Relaxed crystal structures

Rb4PdBr2 (I-42d), relaxed in r2SCAN+rVV10:
{"group": "I-42d", "cell": {"a": 10.048, "c": 10.275}, "sites": [["Pd", "4a", 0, 0, 0], ["Br", "8d", 0.3862, 0.25, 0.125], ["Rb", "16e", 0.0732, 0.319, 0.9574]]}

Rb2Pd (Fm-3m), relaxed in r2SCAN+rVV10:
{"group": "Fm-3m", "cell": {"a": 7.991}, "sites": [["Pd", "4a", 0, 0, 0], ["Rb", "8c", 0.25, 0.25, 0.25]]}

Cs2PdI4Br2 (Imm2), relaxed in r2SCAN+rVV10:
{"group": "Imm2", "cell": {"a": 8.973, "b": 8.78, "c": 8.613}, "sites": [["Cs", "4c", 0.2503, 0, 0.503], ["Pd", "2a", 0, 0, -0.0063], ["I", "4c", 0.3386, 0, 0.0095], ["I", "4d", 0, 0.2103, 0.2097], ["Br", "4d", 0, 0.2019, 0.7906]]}

K2PdBr6 (R-3), relaxed in r2SCAN+rVV10:
{"group": "R-3", "cell": {"a": 7.246, "c": 17.375}, "sites": [["K", "6c", 0, 0, 0.2512], ["Pd", "3a", 0, 0, 0], ["Br", "18f", 0.1969, 0.3212, 0.082]]}

K2PdI2Br4 (C2/m), relaxed in r2SCAN+rVV10:
{"group": "I2/m", "cell": {"a": 8.901, "b": 7.583, "c": 8.776, "beta": 81.92}, "sites": [["K", "4i", 0.5076, 0, 0.2559], ["Pd", "2a", 0, 0, 0], ["Br", "8j", 0.1979, 0.2283, -0.0249], ["I", "4i", 0.0237, 0, 0.3328]]}

CsAgPdBr6 (F-43m), relaxed in r2SCAN+rVV10:
{"group": "F-43m", "cell": {"a": 10.47}, "sites": [["Cs", "4c", 0.25, 0.25, 0.25], ["Pd", "4a", 0, 0, 0], ["Ag", "4b", 0.5, 0.5, 0.5], ["Br", "24f", 0.2406, 0, 0]]}

Pd2SBr2 (I41/amd), relaxed in rev-vdW-DF2:
{"group": "I4_1/amd", "origin": 2, "cell": {"a": 7.056, "c": 11.7}, "sites": [["Pd", "8d", 0, 0, 0.5], ["S", "4b", 0, 0.25, 0.375], ["Br", "8e", 0, 0.25, 0.6502]]}

Cs2HgPdBr6 (I4/mmm), relaxed in rev-vdW-DF2:
{"group": "I4/mmm", "cell": {"a": 7.837, "c": 10.943}, "sites": [["Cs", "4d", 0, 0.5, 0.25], ["Pd", "2a", 0, 0, 0], ["Hg", "2b", 0, 0, 0.5], ["Br", "8h", 0.2239, 0.2239, 0], ["Br", "4e", 0, 0, 0.2681]]}
